Relaxed structures from a DFT study of a single Cu adatom on Cu(100) with Sb in a quarter of its top layer

They can include metastable forms and reference structures, such as a clean host or a free molecule. Learned potentials proposed many of the starting structures, and made any amorphous part.

A clean slab (Cu76Sb4), relaxed in r2SCAN+rVV10 with the first 32 atoms held:
80
Lattice="10.0709 0 0 0 10.0709 0 0 0 22.6" pbc="T T F"
Cu 0 0 2
Cu 2.518 0 2
Cu 5.035 0 2
Cu 7.553 0 2
Cu 0 2.518 2
Cu 2.518 2.518 2
Cu 5.035 2.518 2
Cu 7.553 2.518 2
Cu 0 5.035 2
Cu 2.518 5.035 2
Cu 5.035 5.035 2
Cu 7.553 5.035 2
Cu 0 7.553 2
Cu 2.518 7.553 2
Cu 5.035 7.553 2
Cu 7.553 7.553 2
Cu 1.259 1.259 3.78
Cu 3.776 1.259 3.78
Cu 6.294 1.259 3.78
Cu 8.812 1.259 3.78
Cu 1.259 3.776 3.78
Cu 3.776 3.776 3.78
Cu 6.294 3.776 3.78
Cu 8.812 3.776 3.78
Cu 1.259 6.294 3.78
Cu 3.776 6.294 3.78
Cu 6.294 6.294 3.78
Cu 8.812 6.294 3.78
Cu 1.259 8.812 3.78
Cu 3.776 8.812 3.78
Cu 6.294 8.812 3.78
Cu 8.812 8.812 3.78
Cu 0 0 5.559
Cu 2.518 0 5.567
Cu 5.035 0 5.559
Cu 7.553 0 5.567
Cu 0 2.518 5.567
Cu 2.518 2.518 5.596
Cu 5.035 2.518 5.567
Cu 7.553 2.518 5.596
Cu 0 5.035 5.559
Cu 2.518 5.035 5.567
Cu 5.035 5.035 5.559
Cu 7.553 5.035 5.567
Cu 0 7.553 5.567
Cu 2.518 7.553 5.596
Cu 5.035 7.553 5.567
Cu 7.553 7.553 5.596
Cu 1.245 1.245 7.359
Cu 3.791 1.245 7.359
Cu 6.28 1.245 7.359
Cu 8.826 1.245 7.359
Cu 1.245 3.791 7.359
Cu 3.791 3.791 7.359
Cu 6.28 3.791 7.359
Cu 8.826 3.791 7.359
Cu 1.245 6.28 7.359
Cu 3.791 6.28 7.359
Cu 6.28 6.28 7.359
Cu 8.826 6.28 7.359
Cu 1.245 8.826 7.359
Cu 3.791 8.826 7.359
Cu 6.28 8.826 7.359
Cu 8.826 8.826 7.359
Cu 2.518 0 9.116
Cu 7.553 0 9.116
Cu 0 2.518 9.116
Cu 2.518 2.518 9.077
Cu 5.035 2.518 9.116
Cu 7.553 2.518 9.077
Cu 2.518 5.035 9.116
Cu 7.553 5.035 9.116
Cu 0 7.553 9.116
Cu 2.518 7.553 9.077
Cu 5.035 7.553 9.116
Cu 7.553 7.553 9.077
Sb 0 0 9.734
Sb 5.035 0 9.734
Sb 0 5.035 9.734
Sb 5.035 5.035 9.734

A clean slab (Cu76Sb4), relaxed in PBEsol with the first 32 atoms held:
80
Lattice="10.08 0 0 0 10.08 0 0 0 22.6203" pbc="T T F"
Cu 0 0 2.002
Cu 2.52 0 2.002
Cu 5.04 0 2.002
Cu 7.56 0 2.002
Cu 0 2.52 2.002
Cu 2.52 2.52 2.002
Cu 5.04 2.52 2.002
Cu 7.56 2.52 2.002
Cu 0 5.04 2.002
Cu 2.52 5.04 2.002
Cu 5.04 5.04 2.002
Cu 7.56 5.04 2.002
Cu 0 7.56 2.002
Cu 2.52 7.56 2.002
Cu 5.04 7.56 2.002
Cu 7.56 7.56 2.002
Cu 1.26 1.26 3.784
Cu 3.78 1.26 3.784
Cu 6.3 1.26 3.784
Cu 8.82 1.26 3.784
Cu 1.26 3.78 3.784
Cu 3.78 3.78 3.784
Cu 6.3 3.78 3.784
Cu 8.82 3.78 3.784
Cu 1.26 6.3 3.784
Cu 3.78 6.3 3.784
Cu 6.3 6.3 3.784
Cu 8.82 6.3 3.784
Cu 1.26 8.82 3.784
Cu 3.78 8.82 3.784
Cu 6.3 8.82 3.784
Cu 8.82 8.82 3.784
Cu 0 0 5.561
Cu 2.52 0 5.566
Cu 5.04 0 5.561
Cu 7.56 0 5.566
Cu 0 2.52 5.566
Cu 2.52 2.52 5.594
Cu 5.04 2.52 5.566
Cu 7.56 2.52 5.594
Cu 0 5.04 5.561
Cu 2.52 5.04 5.566
Cu 5.04 5.04 5.561
Cu 7.56 5.04 5.566
Cu 0 7.56 5.566
Cu 2.52 7.56 5.594
Cu 5.04 7.56 5.566
Cu 7.56 7.56 5.594
Cu 1.247 1.247 7.356
Cu 3.793 1.247 7.356
Cu 6.287 1.247 7.356
Cu 8.833 1.247 7.356
Cu 1.247 3.793 7.356
Cu 3.793 3.793 7.356
Cu 6.287 3.793 7.356
Cu 8.833 3.793 7.356
Cu 1.247 6.287 7.356
Cu 3.793 6.287 7.356
Cu 6.287 6.287 7.356
Cu 8.833 6.287 7.356
Cu 1.247 8.833 7.356
Cu 3.793 8.833 7.356
Cu 6.287 8.833 7.356
Cu 8.833 8.833 7.356
Cu 2.52 0 9.11
Cu 7.56 0 9.11
Cu 0 2.52 9.11
Cu 2.52 2.52 9.072
Cu 5.04 2.52 9.11
Cu 7.56 2.52 9.072
Cu 2.52 5.04 9.11
Cu 7.56 5.04 9.11
Cu 0 7.56 9.11
Cu 2.52 7.56 9.072
Cu 5.04 7.56 9.11
Cu 7.56 7.56 9.072
Sb 0 0 9.709
Sb 5.04 0 9.709
Sb 0 5.04 9.709
Sb 5.04 5.04 9.709

A clean slab (Cu76Sb4), relaxed in RPBE with the first 32 atoms held:
80
Lattice="10.3891 0 0 0 10.3891 0 0 0 23.3142" pbc="T T F"
Cu 0 0 2.063
Cu 2.597 0 2.063
Cu 5.194 0 2.063
Cu 7.792 0 2.063
Cu 0 2.597 2.063
Cu 2.597 2.597 2.063
Cu 5.194 2.597 2.063
Cu 7.792 2.597 2.063
Cu 0 5.194 2.063
Cu 2.597 5.194 2.063
Cu 5.194 5.194 2.063
Cu 7.792 5.194 2.063
Cu 0 7.792 2.063
Cu 2.597 7.792 2.063
Cu 5.194 7.792 2.063
Cu 7.792 7.792 2.063
Cu 1.299 1.299 3.9
Cu 3.896 1.299 3.9
Cu 6.493 1.299 3.9
Cu 9.09 1.299 3.9
Cu 1.299 3.896 3.9
Cu 3.896 3.896 3.9
Cu 6.493 3.896 3.9
Cu 9.09 3.896 3.9
Cu 1.299 6.493 3.9
Cu 3.896 6.493 3.9
Cu 6.493 6.493 3.9
Cu 9.09 6.493 3.9
Cu 1.299 9.09 3.9
Cu 3.896 9.09 3.9
Cu 6.493 9.09 3.9
Cu 9.09 9.09 3.9
Cu 0 0 5.732
Cu 2.597 0 5.738
Cu 5.194 0 5.732
Cu 7.792 0 5.738
Cu 0 2.597 5.738
Cu 5.194 2.597 5.738
Cu 0 5.194 5.732
Cu 2.597 5.194 5.738
Cu 5.194 5.194 5.732
Cu 7.792 5.194 5.738
Cu 0 7.792 5.738
Cu 5.194 7.792 5.738
Cu 2.597 2.597 5.769
Cu 7.792 2.597 5.769
Cu 2.597 7.792 5.769
Cu 7.792 7.792 5.769
Cu 1.283 1.283 7.583
Cu 3.911 1.283 7.583
Cu 6.478 1.283 7.583
Cu 9.106 1.283 7.583
Cu 1.283 3.911 7.583
Cu 3.911 3.911 7.583
Cu 6.478 3.911 7.583
Cu 9.106 3.911 7.583
Cu 1.283 6.478 7.583
Cu 3.911 6.478 7.583
Cu 6.478 6.478 7.583
Cu 9.106 6.478 7.583
Cu 1.283 9.106 7.583
Cu 3.911 9.106 7.583
Cu 6.478 9.106 7.583
Cu 9.106 9.106 7.583
Cu 2.597 2.597 9.342
Cu 7.792 2.597 9.342
Cu 2.597 7.792 9.342
Cu 7.792 7.792 9.342
Cu 2.597 0 9.389
Cu 7.792 0 9.389
Cu 0 2.597 9.389
Cu 5.194 2.597 9.389
Cu 2.597 5.194 9.389
Cu 7.792 5.194 9.389
Cu 0 7.792 9.389
Cu 5.194 7.792 9.389
Sb 0 0 9.998
Sb 5.194 0 9.998
Sb 0 5.194 9.998
Sb 5.194 5.194 9.998
